Relaxed crystal structures

Gd4O5Se (P-3m1), relaxed in PBE:
{"group": "P-3m1", "cell": {"a": 3.826, "c": 12.828}, "sites": [["Se", "1a", 0, 0, 0], ["Gd", "2d", "1/3", "2/3", 0.1581], ["O", "2d", "2/3", "1/3", 0.2052], ["O", "2d", "1/3", "2/3", 0.3408], ["Gd", "2d", "2/3", "1/3", 0.3872], ["O", "1b", 0, 0, 0.5]]}

GdTiO3 (Pnma), relaxed in PBE:
{"group": "Pbnm", "cell": {"a": 5.412, "b": 5.685, "c": 7.742}, "sites": [["Gd", "4c", 0.9824, 0.0671, 0.25], ["Ti", "4b", 0, 0.5, 0], ["O", "4c", 0.1038, 0.4683, 0.25], ["O", "8d", 0.6964, 0.2988, 0.0522]]}

Gd2O3 (R-3c), relaxed in PBE:
{"group": "R-3c", "cell": {"a": 5.922, "c": 15.362}, "sites": [["Gd", "12c", 0, 0, 0.3591], ["O", "18e", 0.2913, 0, 0.25]]}

Gd6O7Se2 (P-3m1), relaxed in PBE:
{"group": "P-3m1", "cell": {"a": 3.853, "c": 19.721}, "sites": [["O", "1a", 0, 0, 0], ["Gd", "2d", "1/3", "2/3", 0.0726], ["O", "2d", "2/3", "1/3", 0.1023], ["O", "2d", "1/3", "2/3", 0.1903], ["Gd", "2d", "2/3", "1/3", 0.2205], ["Se", "2c", 0, 0, 0.323], ["Gd", "2d", "1/3", "2/3", 0.4254], ["O", "2d", "2/3", "1/3", 0.4557]]}

Gd3O4 (C2/m), relaxed in PBE:
{"group": "C2/m", "cell": {"a": 14.099, "b": 3.635, "c": 8.891, "beta": 99.93}, "sites": [["Gd", "4i", 0.636, 0, 0.4856], ["Gd", "4i", 0.6918, 0, 0.1381], ["Gd", "4i", 0.9631, 0, 0.2001], ["O", "4i", 0.1276, 0, 0.2859], ["O", "4i", 0.8267, 0, 0.0276], ["O", "4i", 0.7975, 0, 0.376], ["O", "4i", 0.4717, 0, 0.3464]]}
